Relaxed structures: Im-3m V(110) on P63/mmc V2GaC(0001)

6 cells of V(110) on 5 of V2GaC(0001), with [1-1-1] along [1-100]; the film is strained by −0.2% and −2.2% in the plane and +1.9% along its normal. The learned potential PET-MAD placed the film on the substrate, for up to three pairs of terminations. DFT then relaxed up to 6 Å on each side of the interface, with the rest of the substrate held and the rest of the film rigid, and the same atoms of each slab alone.

The interface (C10Ga10V56), relaxed in r2SCAN+rVV10:
76
Lattice="0 5.0438 0 -7.2801 -2.5219 0 0 0 38.4" pbc="T T F"
Ga -4.367 -0.835 7.468
Ga -5.823 1.687 7.468
Ga -2.911 1.687 7.468
Ga 0.001 1.686 7.468
Ga -1.455 4.208 7.468
V -5.824 -1.679 9.553
V -4.368 0.843 9.553
V -1.456 0.843 9.553
V -2.912 3.365 9.553
V 0 3.365 9.553
C -5.826 0.003 10.654
C -2.914 0.003 10.654
C -0.002 0.003 10.654
C -4.37 2.525 10.654
C -1.458 2.525 10.654
V -4.369 -0.838 11.757
V -5.825 1.684 11.757
V -2.913 1.684 11.757
V -0.001 1.684 11.757
V -1.457 4.206 11.757
Ga -5.824 -1.685 13.839
Ga -7.277 0.836 13.837
Ga -4.357 0.838 13.842
Ga -1.452 0.831 13.844
Ga -2.9 3.346 13.841
V -4.356 -0.852 15.918
V -7.278 -0.837 15.929
V -5.817 1.676 15.925
V -2.891 1.671 15.939
V -1.45 4.182 15.937
C -5.796 -0.002 17.013
C -2.897 -0.044 17.036
C -0.003 0.01 17.018
C -4.378 2.499 17.027
C -1.431 2.524 17.063
V -5.84 -1.671 18.13
V -4.324 0.801 18.147
V -1.468 0.837 18.148
V -7.206 0.877 18.16
V -2.944 3.285 18.171
V -5.151 2.087 20.325
V -5.124 -0.426 20.377
V -0.226 0.258 20.366
V -2.772 1.462 20.363
V -0.336 2.744 20.446
V -2.638 4.013 20.448
V -6.301 -1.286 22.531
V -1.499 -0.411 22.527
V -3.954 0.456 22.53
V -1.48 2.111 22.525
V -6.359 1.242 22.559
V -3.9 2.97 22.56
V -5.123 -0.415 24.665
V -0.27 0.417 24.674
V -2.701 1.278 24.673
V -5.125 2.108 24.688
V -0.272 2.941 24.671
V -2.694 3.796 24.672
V -6.334 -1.255 26.819
V -1.481 -0.414 26.819
V -3.908 0.426 26.819
V -6.334 1.267 26.819
V -1.481 2.108 26.819
V -3.908 2.948 26.819
V -5.123 -0.419 28.98
V -0.27 0.422 28.98
V -2.697 1.262 28.98
V -5.123 2.103 28.98
V -0.27 2.944 28.98
V -2.697 3.784 28.98
V -6.337 -1.264 30.987
V -1.483 -0.423 30.987
V -3.91 0.417 30.987
V -6.337 1.258 30.987
V -1.483 2.099 30.987
V -3.91 2.939 30.987

The strained slab of Im-3m V(110) alone (V36), relaxed in r2SCAN+rVV10:
36
Lattice="0 5.0438 0 -7.2801 -2.5219 0 0 0 24" pbc="T T F"
V -5.09 -0.441 6.736
V -0.237 0.4 6.736
V -2.663 1.24 6.736
V -5.09 2.081 6.736
V -0.237 2.922 6.736
V -2.663 3.762 6.736
V -6.304 -1.28 8.76
V -1.45 -0.44 8.76
V -3.877 0.401 8.76
V -6.304 1.242 8.76
V -1.45 2.082 8.76
V -3.877 2.923 8.76
V -5.09 -0.439 10.896
V -0.237 0.402 10.896
V -2.664 1.242 10.896
V -5.09 2.083 10.896
V -0.237 2.924 10.896
V -2.663 3.764 10.896
V -6.305 -1.281 13.061
V -1.452 -0.44 13.061
V -3.879 0.401 13.061
V -6.305 1.241 13.061
V -1.452 2.082 13.061
V -3.879 2.922 13.061
V -5.094 -0.445 15.222
V -0.241 0.396 15.222
V -2.668 1.236 15.222
V -5.094 2.077 15.222
V -0.241 2.918 15.222
V -2.668 3.758 15.222
V -6.307 -1.29 17.229
V -1.454 -0.449 17.229
V -3.881 0.392 17.229
V -6.307 1.232 17.229
V -1.454 2.073 17.229
V -3.881 2.913 17.229
